Relaxed structures: Pbam Ru5Si3(110) on R-3m La2GeI2(0001)

2 cells of Ru5Si3(110) on 5 of La2GeI2(0001), with [001] along [10-10]; the film is strained by +1.0% and −3.5% in the plane and +1.9% along its normal. The learned potential PET-MAD placed the film on the substrate, for up to three pairs of terminations. DFT then relaxed up to 6 Å on each side of the interface, with the rest of the substrate held and the rest of the film rigid, and the same atoms of each slab alone.

The interface (15 Ge, 30 I, 30 La, 60 Ru and 36 Si atoms), relaxed in r2SCAN+rVV10:
171
Lattice="0 7.7546 0 -11.1928 -3.8773 0 0 0 57.6" pbc="T T F"
I -8.955 0.007 6.822
I -4.478 0.007 6.822
I -0.001 0.007 6.822
I -6.717 3.884 6.822
I -2.24 3.884 6.822
La -8.956 -2.583 8.897
La -6.717 1.294 8.897
La -2.24 1.294 8.897
La -4.479 5.171 8.897
La -0.002 5.171 8.897
Ge -6.717 -1.289 10.568
Ge -8.956 2.588 10.568
Ge -4.479 2.588 10.568
Ge -0.002 2.588 10.568
Ge -2.24 6.465 10.568
La -8.954 0 12.257
La -4.477 0 12.257
La 0 0 12.257
La -6.716 3.877 12.257
La -2.239 3.877 12.257
I -8.954 -2.585 14.319
I -6.716 1.292 14.319
I -2.239 1.292 14.319
I -4.477 5.17 14.319
I 0 5.17 14.319
I -6.716 -1.292 17.659
I -8.954 2.585 17.659
I -4.477 2.585 17.659
I 0 2.585 17.659
I -2.239 6.462 17.659
La -8.954 0 19.721
La -4.477 0 19.721
La 0 0 19.721
La -6.716 3.877 19.721
La -2.239 3.877 19.721
Ge -8.954 -2.585 21.396
Ge -6.716 1.292 21.396
Ge -2.239 1.292 21.396
Ge -4.477 5.17 21.396
Ge 0 5.17 21.396
La -6.716 -1.292 23.072
La -8.954 2.585 23.072
La -4.477 2.585 23.072
La 0 2.585 23.072
La -2.239 6.462 23.072
I -8.954 0 25.134
I -4.477 0 25.134
I 0 0 25.134
I -6.716 3.877 25.134
I -2.239 3.877 25.134
I -8.954 -2.585 28.474
I -6.716 1.292 28.474
I -2.239 1.292 28.474
I -4.477 5.17 28.474
I 0 5.17 28.474
La -6.716 -1.292 30.536
La -8.954 2.585 30.536
La -4.477 2.585 30.536
La 0 2.585 30.536
La -2.239 6.462 30.536
Ge -11.191 -3.839 32.215
Ge -8.94 -0.063 32.178
Ge -4.479 0.011 32.247
Ge -6.715 3.881 32.228
Ge -2.248 3.887 32.21
La -11.104 1.26 33.747
La -6.797 1.244 33.833
La -8.938 -2.622 33.899
La -2.279 1.368 33.904
La -4.445 5.176 33.912
I -1.904 6.503 35.703
I -11.178 -1.231 35.929
I -9.075 2.575 35.985
I -5.049 2.677 35.977
I -6.516 -1.247 36.054
Ru -5.415 0.695 37.876
Ru -5.39 4.641 37.86
Si -3.056 0.738 38.05
Si -3.045 4.589 38.058
Ru -1.268 2.666 38.342
Ru -1.345 6.529 38.413
Ru -9.545 2.655 38.99
Si -11.107 -3.175 39.139
Ru -9.541 -1.213 39.109
Si -11.113 0.74 39.139
Si -7.947 0.726 39.123
Si -7.97 4.591 39.138
Ru -3.934 -1.209 39.254
Ru -3.912 2.663 39.266
Ru -6.687 -1.225 39.504
Ru -6.649 2.665 39.472
Si -5.014 0.73 40.232
Ru -2.077 0.73 40.158
Si -5.016 4.599 40.23
Ru -2.079 4.592 40.171
Ru -0.35 2.658 40.992
Ru -0.335 6.539 40.989
Ru -9.702 -3.166 41.082
Ru -9.7 0.732 41.081
Si -8.313 -1.217 41.328
Si -8.315 2.66 41.269
Si -2.731 2.661 41.424
Si -2.7 6.543 41.416
Ru -7 0.724 41.596
Ru -7.002 4.596 41.6
Ru -5.098 -1.215 41.699
Ru -5.117 2.663 41.714
Si -0.552 0.72 42.487
Si -0.548 4.598 42.483
Ru -3.252 0.723 42.662
Ru -3.253 4.605 42.664
Ru -9.911 -1.221 43.122
Ru -9.893 2.657 43.121
Si -5.529 0.722 43.58
Si -5.529 4.599 43.58
Ru -7.069 -1.221 43.693
Ru -7.069 2.657 43.693
Ru -1.477 2.661 43.692
Ru -1.477 6.538 43.692
Si -8.611 0.713 43.791
Si -8.611 4.59 43.791
Ru -4.249 -1.209 44.251
Ru -4.249 2.669 44.251
Ru -10.903 -3.156 44.751
Ru -10.903 0.722 44.751
Si -2.411 0.708 44.927
Si -2.411 4.585 44.927
Ru -9.076 -1.196 45.706
Ru -9.076 2.681 45.706
Ru -7.196 0.727 45.77
Ru -7.196 4.604 45.77
Si -5.854 -1.213 46.033
Si -5.854 2.664 46.033
Si -0.24 2.661 45.997
Si -0.24 6.538 45.997
Ru -4.465 0.724 46.305
Ru -4.465 4.601 46.305
Ru -2.603 2.656 46.351
Ru -2.603 6.534 46.351
Si -9.246 -3.144 47.146
Si -9.246 0.734 47.146
Ru -0.863 0.723 47.261
Ru -0.863 4.6 47.261
Ru -7.473 -1.212 47.875
Ru -7.473 2.665 47.875
Ru -10.264 -1.211 48.21
Ru -10.264 2.666 48.21
Ru -4.587 -1.215 48.302
Si -6.219 0.725 48.337
Ru -4.587 2.662 48.302
Si -6.219 4.603 48.337
Si -3.092 0.722 48.38
Si -3.092 4.599 48.38
Ru -1.764 2.661 48.898
Ru -1.764 6.539 48.898
Si -0.026 0.731 49.513
Si -0.026 4.608 49.513
Ru -8.706 0.726 49.56
Ru -8.706 4.603 49.56
Ru -6.396 -1.217 50.29
Ru -4.867 0.725 50.318
Ru -6.396 2.661 50.29
Ru -4.867 4.602 50.318
Si -3.443 2.662 50.71
Si -3.443 6.539 50.71
Ru -11.009 -1.206 50.825
Si -8.692 -1.213 50.752
Ru -2.061 0.724 50.811
Ru -11.009 2.672 50.825
Si -8.692 2.664 50.752
Ru -2.061 4.601 50.811

The strained slab of Pbam Ru5Si3(110) alone (60 Ru and 36 Si atoms), relaxed in r2SCAN+rVV10:
96
Lattice="0 7.7546 0 -11.1928 -3.8773 0 0 0 25.92" pbc="T T F"
Si -3.036 0.708 6.513
Si -3.036 4.585 6.513
Ru -5.446 0.71 6.654
Ru -5.446 4.587 6.654
Ru -1.285 2.644 7.025
Ru -1.285 6.521 7.025
Si -7.912 0.708 7.529
Si -7.912 4.585 7.528
Si -11.032 -3.17 7.588
Ru -9.516 -1.231 7.646
Si -11.032 0.708 7.588
Ru -9.516 2.647 7.646
Ru -3.902 -1.229 7.76
Ru -3.902 2.648 7.76
Ru -6.698 -1.229 8.078
Ru -6.698 2.648 8.078
Ru -2.041 0.71 8.679
Ru -2.04 4.587 8.679
Si -4.901 0.709 8.897
Si -4.902 4.586 8.897
Ru -0.34 2.645 9.539
Ru -0.34 6.522 9.539
Ru -9.709 -3.168 9.63
Ru -9.709 0.709 9.629
Si -8.324 -1.23 9.898
Si -8.324 2.648 9.898
Si -2.71 2.65 9.969
Si -2.71 6.527 9.969
Ru -7.01 0.708 10.168
Ru -7.011 4.585 10.168
Ru -5.104 -1.229 10.255
Ru -5.104 2.649 10.255
Si -0.536 0.706 11.033
Si -0.536 4.583 11.033
Ru -3.248 0.712 11.193
Ru -3.248 4.589 11.193
Ru -9.914 -1.232 11.692
Ru -9.914 2.645 11.692
Si -5.528 0.709 12.137
Si -5.528 4.586 12.137
Ru -7.068 -1.234 12.25
Ru -7.068 2.643 12.25
Ru -1.476 2.647 12.249
Ru -1.476 6.525 12.249
Si -8.61 0.7 12.348
Si -8.61 4.577 12.348
Ru -4.248 -1.222 12.808
Ru -4.248 2.655 12.808
Ru -10.902 -3.169 13.307
Ru -10.902 0.708 13.307
Si -2.41 0.695 13.483
Si -2.41 4.572 13.483
Ru -9.075 -1.21 14.263
Ru -7.195 0.714 14.327
Ru -9.075 2.668 14.263
Ru -7.195 4.591 14.327
Si -5.853 -1.226 14.589
Si -0.239 2.647 14.553
Si -5.853 2.651 14.589
Si -0.239 6.525 14.553
Ru -4.464 0.71 14.862
Ru -2.602 2.643 14.907
Ru -4.464 4.588 14.862
Ru -2.602 6.52 14.907
Si -9.245 -3.157 15.702
Si -9.245 0.72 15.702
Ru -0.862 0.709 15.818
Ru -0.862 4.587 15.818
Ru -7.472 -1.226 16.432
Ru -7.472 2.652 16.432
Ru -10.262 -1.224 16.767
Ru -10.262 2.653 16.767
Ru -4.586 -1.228 16.858
Si -6.218 0.712 16.894
Si -3.091 0.709 16.936
Ru -4.586 2.649 16.858
Si -6.218 4.589 16.894
Si -3.091 4.586 16.936
Ru -1.763 2.648 17.454
Ru -1.763 6.525 17.454
Ru -8.705 0.713 18.116
Si -0.025 0.717 18.069
Ru -8.705 4.59 18.116
Si -0.025 4.595 18.069
Ru -6.395 -1.23 18.846
Ru -6.395 2.647 18.846
Ru -4.866 0.711 18.874
Ru -4.866 4.589 18.874
Si -8.691 -1.226 19.309
Si -3.442 2.649 19.266
Si -8.691 2.651 19.309
Si -3.442 6.526 19.266
Ru -11.008 -1.219 19.382
Ru -2.06 0.71 19.368
Ru -11.008 2.658 19.382
Ru -2.06 4.588 19.368

The interface (15 Ge, 30 I, 30 La, 60 Ru and 36 Si atoms), relaxed in r2SCAN+rVV10:
171
Lattice="0 7.7546 0 -11.1928 -3.8773 0 0 0 57.6" pbc="T T F"
I -8.955 0.007 6.554
I -4.478 0.007 6.554
I -0.001 0.007 6.554
I -6.717 3.884 6.554
I -2.24 3.884 6.554
La -8.956 -2.583 8.629
La -6.717 1.294 8.629
La -2.24 1.294 8.629
La -4.479 5.171 8.629
La -0.002 5.171 8.629
Ge -6.717 -1.289 10.299
Ge -8.956 2.588 10.299
Ge -4.479 2.588 10.299
Ge -0.002 2.588 10.299
Ge -2.24 6.465 10.299
La -8.954 0 11.988
La -4.477 0 11.988
La 0 0 11.988
La -6.716 3.877 11.988
La -2.239 3.877 11.988
I -8.954 -2.585 14.05
I -6.716 1.292 14.05
I -2.239 1.292 14.05
I -4.477 5.17 14.05
I 0 5.17 14.05
I -6.716 -1.292 17.391
I -8.954 2.585 17.391
I -4.477 2.585 17.391
I 0 2.585 17.391
I -2.239 6.462 17.391
La -8.954 0 19.453
La -4.477 0 19.453
La 0 0 19.453
La -6.716 3.877 19.453
La -2.239 3.877 19.453
Ge -8.954 -2.585 21.128
Ge -6.716 1.292 21.128
Ge -2.239 1.292 21.128
Ge -4.477 5.17 21.128
Ge 0 5.17 21.128
La -6.716 -1.292 22.803
La -8.954 2.585 22.803
La -4.477 2.585 22.803
La 0 2.585 22.803
La -2.239 6.462 22.803
I -8.954 0 24.865
I -4.477 0 24.865
I 0 0 24.865
I -6.716 3.877 24.865
I -2.239 3.877 24.865
I -8.954 -2.585 28.206
I -6.716 1.292 28.206
I -2.239 1.292 28.206
I -4.477 5.17 28.206
I 0 5.17 28.206
La -6.716 -1.292 30.268
La -8.954 2.585 30.268
La -4.477 2.585 30.268
La 0 2.585 30.268
La -2.239 6.462 30.268
Ge -8.964 -0.005 31.949
Ge -2.223 3.828 31.928
Ge -6.726 3.887 31.949
Ge -4.479 0.016 31.964
Ge -11.189 3.855 31.955
La -4.401 5.155 33.531
La -8.997 -2.573 33.594
La -2.227 1.25 33.598
La -6.771 1.369 33.627
La -0.027 5.117 33.566
I -6.619 -1.315 35.395
I -4.449 2.594 35.594
I -2.145 6.43 35.7
I -9.249 2.601 35.756
I -0.02 2.589 35.843
Ru -7.523 2.459 37.73
Ru -7.559 -1.423 37.822
Ru -10.195 -1.427 38.437
Ru -4.677 2.461 38.359
Ru -4.653 -1.403 38.456
Ru -10.122 2.476 38.491
Si -6.285 4.387 38.541
Si -6.298 0.537 38.557
Si -3.178 0.533 38.603
Si -3.192 4.399 38.598
Ru -1.753 6.328 38.692
Ru -1.772 2.476 38.752
Ru -8.555 0.519 39.335
Ru -8.535 4.411 39.33
Si -0.031 0.521 39.433
Si -0.023 4.411 39.431
Ru -6.69 -1.41 40.319
Ru -6.679 2.458 40.309
Ru -4.8 0.537 40.448
Ru -4.808 4.396 40.442
Si -3.4 2.466 40.621
Si -3.397 6.345 40.615
Si -9.021 -1.411 40.704
Si -9.006 2.467 40.72
Ru -2.044 0.524 40.819
Ru -2.051 4.408 40.822
Ru -0.182 2.469 40.941
Ru -0.192 6.339 40.942
Si -6.906 0.523 41.778
Si -6.912 4.399 41.776
Ru -9.552 0.526 41.923
Ru -9.55 4.406 41.921
Ru -5.017 -1.415 42.417
Ru -5.018 2.467 42.426
Si -0.656 0.529 42.867
Ru -2.186 2.465 42.923
Si -0.659 4.407 42.87
Ru -2.193 6.345 42.93
Ru -7.789 -1.417 42.983
Ru -7.79 2.46 42.981
Si -3.723 0.528 43.074
Si -3.719 4.404 43.077
Ru -10.551 -1.407 43.523
Ru -10.551 2.47 43.523
Ru -6.011 0.523 44.023
Ru -6.011 4.401 44.023
Si -8.713 0.51 44.199
Si -8.713 4.387 44.199
Ru -4.185 -1.395 44.978
Ru -2.304 0.529 45.042
Ru -4.185 2.483 44.978
Ru -2.304 4.406 45.042
Si -6.532 -1.418 45.313
Si -6.532 2.459 45.313
Si -0.94 2.46 45.311
Si -0.94 6.338 45.311
Ru -10.772 -3.363 45.584
Ru -8.882 -1.439 45.648
Ru -10.772 0.514 45.584
Ru -8.882 2.439 45.648
Si -4.445 0.536 46.336
Si -4.445 4.413 46.336
Ru -7.079 0.518 46.599
Ru -7.079 4.395 46.599
Ru -2.519 2.463 47.075
Ru -2.519 6.34 47.075
Ru -5.31 -1.414 47.627
Si -9.366 0.517 47.609
Si -1.196 0.52 47.624
Ru -5.31 2.463 47.627
Si -9.366 4.395 47.609
Si -1.196 4.397 47.624
Ru -10.877 -1.421 47.663
Ru -10.877 2.456 47.663
Ru -8.082 -1.42 48.2
Ru -8.082 2.457 48.2
Ru -3.532 0.524 48.6
Ru -3.532 4.401 48.6
Si -6.141 0.525 48.851
Si -6.141 4.402 48.851
Ru -1.666 2.46 49.592
Ru -1.666 6.338 49.592
Ru -11.079 -3.356 49.706
Ru -11.079 0.522 49.706
Si -4.058 2.463 49.88
Si -4.058 6.341 49.88
Si -9.713 -1.417 50.013
Si -9.713 2.46 50.013
Ru -8.279 0.521 50.106
Ru -8.279 4.398 50.106
Ru -6.444 -1.412 50.248
Ru -6.444 2.465 50.248
Si -2.358 0.522 50.781
Si -2.358 4.4 50.781
Ru -4.777 0.523 51.077
Ru -4.777 4.4 51.077

The strained slab of Pbam Ru5Si3(110) alone (60 Ru and 36 Si atoms), relaxed in r2SCAN+rVV10:
96
Lattice="0 7.7546 0 -11.1928 -3.8773 0 0 0 26.88" pbc="T T F"
Ru -7.608 -1.425 6.856
Ru -7.608 2.451 6.856
Si -6.233 0.513 7.314
Si -6.236 4.391 7.316
Ru -4.647 -1.428 7.362
Ru -4.647 2.457 7.361
Ru -10.18 -1.424 7.506
Si -3.176 0.511 7.474
Ru -10.18 2.449 7.506
Si -3.169 4.389 7.476
Ru -1.769 2.445 7.751
Ru -1.769 6.327 7.751
Ru -8.559 0.514 8.198
Ru -8.563 4.391 8.197
Si -0.056 0.515 8.468
Si -0.061 4.392 8.465
Ru -6.712 -1.429 9.246
Ru -6.711 2.451 9.246
Ru -4.873 0.513 9.346
Ru -4.872 4.39 9.349
Si -3.459 2.451 9.573
Si -3.459 6.33 9.573
Si -9.053 -1.423 9.668
Si -9.053 2.453 9.668
Ru -2.121 0.511 9.808
Ru -2.121 4.389 9.806
Ru -0.238 2.453 9.957
Ru -0.238 6.33 9.957
Si -6.89 0.509 10.744
Si -6.889 4.387 10.745
Ru -9.565 0.513 10.864
Ru -9.565 4.391 10.864
Ru -5.04 -1.426 11.377
Ru -5.04 2.451 11.377
Si -0.673 0.516 11.815
Si -0.673 4.394 11.815
Ru -7.802 -1.43 11.93
Ru -7.802 2.447 11.93
Ru -2.212 2.452 11.905
Ru -2.212 6.328 11.905
Si -3.735 0.513 12.044
Si -3.736 4.391 12.045
Ru -10.567 -1.42 12.492
Ru -10.567 2.457 12.492
Ru -6.028 0.51 12.992
Ru -6.028 4.387 12.992
Si -8.729 0.496 13.168
Si -8.729 4.374 13.168
Ru -4.202 -1.408 13.947
Ru -4.202 2.469 13.947
Ru -2.321 0.516 14.011
Ru -2.321 4.393 14.011
Si -6.549 -1.431 14.282
Si -6.549 2.446 14.282
Si -0.956 2.447 14.28
Si -0.956 6.324 14.28
Ru -10.789 -3.377 14.553
Ru -8.898 -1.452 14.617
Ru -10.789 0.501 14.553
Ru -8.898 2.425 14.617
Si -4.462 0.523 15.305
Si -4.462 4.4 15.305
Ru -7.095 0.504 15.568
Ru -7.095 4.381 15.568
Ru -2.536 2.45 16.044
Ru -2.536 6.327 16.044
Ru -10.894 -1.434 16.632
Ru -5.326 -1.427 16.596
Si -9.383 0.504 16.578
Si -1.212 0.507 16.593
Ru -10.894 2.443 16.632
Ru -5.326 2.45 16.596
Si -9.383 4.381 16.578
Si -1.212 4.384 16.593
Ru -8.099 -1.434 17.169
Ru -8.099 2.444 17.169
Ru -3.549 0.511 17.569
Ru -3.549 4.388 17.569
Si -6.157 0.512 17.82
Si -6.157 4.389 17.82
Ru -1.682 2.447 18.561
Ru -1.682 6.324 18.561
Ru -11.095 -3.369 18.675
Ru -11.095 0.508 18.675
Si -4.074 2.45 18.849
Si -4.074 6.327 18.849
Si -9.729 -1.43 18.982
Si -9.729 2.447 18.982
Ru -8.296 0.508 19.076
Ru -8.296 4.385 19.076
Ru -6.461 -1.425 19.217
Ru -6.461 2.452 19.217
Si -2.374 0.509 19.75
Si -2.374 4.386 19.75
Ru -4.794 0.51 20.046
Ru -4.794 4.387 20.046

The interface (15 Ge, 30 I, 30 La, 60 Ru and 36 Si atoms), relaxed in r2SCAN+rVV10:
171
Lattice="0 7.7546 0 -11.1928 -3.8773 0 0 0 57.6" pbc="T T F"
I -8.955 0.007 6.514
I -4.478 0.007 6.514
I -0.001 0.007 6.514
I -6.717 3.884 6.514
I -2.24 3.884 6.514
La -8.956 -2.583 8.589
La -6.717 1.294 8.589
La -2.24 1.294 8.589
La -4.479 5.171 8.589
La -0.002 5.171 8.589
Ge -6.717 -1.289 10.259
Ge -8.956 2.588 10.259
Ge -4.479 2.588 10.259
Ge -0.002 2.588 10.259
Ge -2.24 6.465 10.259
La -8.954 0 11.948
La -4.477 0 11.948
La 0 0 11.948
La -6.716 3.877 11.948
La -2.239 3.877 11.948
I -8.954 -2.585 14.01
I -6.716 1.292 14.01
I -2.239 1.292 14.01
I -4.477 5.17 14.01
I 0 5.17 14.01
I -6.716 -1.292 17.35
I -8.954 2.585 17.35
I -4.477 2.585 17.35
I 0 2.585 17.35
I -2.239 6.462 17.35
La -8.954 0 19.412
La -4.477 0 19.412
La 0 0 19.412
La -6.716 3.877 19.412
La -2.239 3.877 19.412
Ge -8.954 -2.585 21.087
Ge -6.716 1.292 21.087
Ge -2.239 1.292 21.087
Ge -4.477 5.17 21.087
Ge 0 5.17 21.087
La -6.716 -1.292 22.763
La -8.954 2.585 22.763
La -4.477 2.585 22.763
La 0 2.585 22.763
La -2.239 6.462 22.763
I -8.954 0 24.825
I -4.477 0 24.825
I 0 0 24.825
I -6.716 3.877 24.825
I -2.239 3.877 24.825
I -8.954 -2.585 28.165
I -6.716 1.292 28.165
I -2.239 1.292 28.165
I -4.477 5.17 28.165
I 0 5.17 28.165
La -6.716 -1.292 30.227
La -8.954 2.585 30.227
La -4.477 2.585 30.227
La 0 2.585 30.227
La -2.239 6.462 30.227
Ge -8.961 0.018 31.928
Ge -4.509 -0.006 31.915
Ge -0.02 0.013 31.896
Ge -6.729 3.852 31.903
Ge -2.27 3.904 31.917
La -8.944 -2.595 33.542
La -2.292 1.296 33.528
La -4.565 5.162 33.549
La -6.715 1.268 33.603
La -0.012 5.242 33.566
I -0.084 2.603 35.383
I -8.869 2.611 35.604
I -4.38 2.715 35.716
I -2.492 6.444 35.702
I -6.91 -1.279 35.821
Ru -1.013 2.1 37.878
Ru -1.088 5.5 37.894
Si -0.235 7.665 37.878
Ru -3.147 -0.03 38.192
Ru -3.248 3.687 38.212
Si -10.428 0.174 38.476
Ru -7.802 -0.743 38.765
Si -5.368 0.314 38.907
Ru -9.742 2.45 38.909
Ru -7.797 4.416 38.94
Ru -9.994 -2.147 39.02
Ru -7.079 1.856 38.989
Si -5.436 3.431 38.989
Si -2.748 1.877 39.548
Si -2.846 5.737 39.501
Ru -5.327 5.774 39.514
Ru -1.067 0.002 40.071
Ru -1.117 3.822 40.103
Ru -9.457 -0.014 40.767
Si -7.827 -1.937 40.948
Ru -3.767 0.006 40.867
Ru -3.79 3.824 40.889
Si -10.966 1.931 40.959
Ru -9.329 3.932 40.994
Si -11.035 -1.956 41.135
Ru -6.579 0.038 41.145
Si -8.041 1.924 41.069
Ru -6.554 3.782 41.213
Ru -2.052 1.908 41.829
Ru -2.012 5.808 41.757
Si -4.875 5.796 41.892
Si -4.775 1.908 42.01
Ru -0.235 -0.016 42.758
Ru -0.253 3.878 42.758
Ru -9.518 -1.914 42.929
Ru -9.556 1.912 42.905
Si -8.129 0.001 43.124
Si -2.589 -0.022 43.131
Si -2.593 3.874 43.12
Si -8.142 3.865 43.164
Ru -6.828 -1.951 43.367
Ru -4.938 -0.026 43.432
Ru -6.828 1.926 43.367
Ru -4.938 3.851 43.432
Si -0.41 1.945 44.214
Si -0.41 5.823 44.214
Ru -3.105 1.93 44.384
Ru -3.105 5.808 44.384
Ru -9.763 -0.018 44.89
Ru -9.763 3.86 44.89
Si -5.394 1.936 45.335
Si -5.394 5.814 45.335
Ru -6.935 -0.007 45.449
Ru -1.343 -0.002 45.447
Ru -6.935 3.871 45.449
Ru -1.343 3.875 45.447
Si -8.477 -1.95 45.547
Si -8.477 1.927 45.547
Ru -4.115 0.005 46.006
Ru -4.115 3.883 46.006
Ru -10.761 -1.946 46.481
Ru -10.761 1.931 46.481
Si -2.264 1.936 46.663
Si -2.264 5.813 46.663
Ru -8.924 -0.004 47.404
Ru -8.924 3.873 47.404
Ru -7.015 -1.945 47.515
Ru -7.015 1.933 47.515
Si -0.127 -0.006 47.716
Si -0.127 3.871 47.716
Si -5.699 -0.005 47.815
Si -5.699 3.872 47.815
Ru -4.305 1.934 48.049
Ru -4.305 5.812 48.049
Ru -2.479 -0.003 48.135
Ru -2.479 3.874 48.135
Si -9.192 -1.943 48.744
Si -9.192 1.934 48.744
Ru -0.728 1.933 48.993
Ru -0.728 5.81 48.993
Ru -7.416 -0.003 49.598
Ru -7.416 3.875 49.598
Ru -10.112 -0.003 49.923
Ru -10.112 3.874 49.923
Si -6.079 -1.942 49.977
Ru -4.493 -0.004 50.035
Si -6.079 1.935 49.977
Ru -4.493 3.873 50.035
Si -2.923 1.935 50.053
Si -2.923 5.812 50.053
Ru -1.563 -0.005 50.708
Ru -1.563 3.872 50.708
Ru -8.555 -1.946 50.987
Ru -8.555 1.932 50.987
Si -10.994 -1.942 51.154
Si -10.994 1.936 51.154

The strained slab of Pbam Ru5Si3(110) alone (60 Ru and 36 Si atoms), relaxed in r2SCAN+rVV10:
96
Lattice="0 7.7546 0 -11.1928 -3.8773 0 0 0 26.88" pbc="T T F"
Si -5.741 3.904 6.755
Ru -3.141 0.02 7.115
Ru -1.036 1.999 7.186
Ru -3.463 3.903 7.188
Ru -1.039 5.798 7.195
Si -10.729 0.008 7.269
Si -10.924 3.906 7.262
Si -5.502 0.024 7.622
Ru -9.407 -1.956 7.672
Ru -7.912 0.036 7.711
Ru -9.449 1.991 7.682
Ru -7.805 3.876 7.729
Ru -5.578 2.168 8.438
Ru -5.583 5.637 8.44
Si -3.069 1.988 8.47
Si -3.078 5.814 8.475
Ru -1.352 0.019 9.098
Ru -1.351 3.905 9.1
Si -8.047 -1.938 9.617
Si -8.051 1.977 9.615
Si -0.02 1.966 9.619
Ru -9.68 0.017 9.675
Ru -4.053 0.029 9.724
Ru -9.765 3.9 9.701
Si -0.022 5.834 9.651
Ru -3.993 3.898 9.837
Ru -6.812 0.023 10.105
Ru -6.845 3.897 10.194
Ru -2.23 1.954 10.729
Ru -2.241 5.853 10.73
Si -5.027 1.95 10.872
Si -5.03 5.838 10.867
Ru -9.794 -1.909 11.661
Ru -0.469 0.03 11.674
Ru -9.78 1.958 11.665
Ru -0.467 3.915 11.663
Si -8.408 0.02 11.99
Si -2.834 0.028 12.01
Si -8.428 3.905 12.022
Si -2.812 3.903 12.027
Ru -7.07 -1.917 12.254
Ru -5.18 0.008 12.318
Ru -7.07 1.961 12.254
Ru -5.18 3.885 12.318
Si -0.652 1.979 13.101
Si -0.652 5.857 13.101
Ru -3.347 1.964 13.271
Ru -3.347 5.842 13.271
Ru -10.005 0.017 13.777
Ru -10.005 3.894 13.777
Si -5.636 -1.907 14.222
Si -5.636 1.971 14.222
Ru -7.177 0.028 14.335
Ru -1.584 0.032 14.334
Ru -7.177 3.905 14.335
Ru -1.584 3.909 14.334
Si -8.719 -1.916 14.433
Si -8.719 1.961 14.433
Ru -4.357 0.04 14.893
Ru -4.357 3.917 14.893
Ru -11.002 -1.912 15.368
Ru -11.002 1.965 15.368
Si -2.506 1.97 15.55
Si -2.506 5.847 15.55
Ru -9.166 0.03 16.291
Ru -9.166 3.908 16.291
Ru -7.257 -1.91 16.402
Ru -7.257 1.967 16.402
Si -0.369 0.028 16.603
Si -0.369 3.905 16.603
Si -5.941 0.029 16.702
Si -5.941 3.906 16.702
Ru -4.547 1.969 16.936
Ru -4.547 5.846 16.936
Ru -2.721 0.031 17.022
Ru -2.721 3.908 17.022
Si -9.434 -1.909 17.631
Si -9.434 1.968 17.631
Ru -0.97 1.967 17.88
Ru -0.97 5.844 17.88
Ru -7.658 0.032 18.485
Ru -7.658 3.909 18.485
Ru -10.354 0.031 18.81
Ru -10.354 3.909 18.81
Si -6.321 -1.908 18.864
Ru -4.735 0.03 18.921
Si -6.321 1.97 18.864
Si -3.165 1.969 18.94
Ru -4.735 3.907 18.921
Si -3.165 5.847 18.94
Ru -1.805 0.029 19.595
Ru -1.805 3.906 19.595
Ru -8.797 -1.911 19.874
Ru -8.797 1.966 19.874
Si -0.043 1.97 20.041
Si -0.043 5.847 20.041
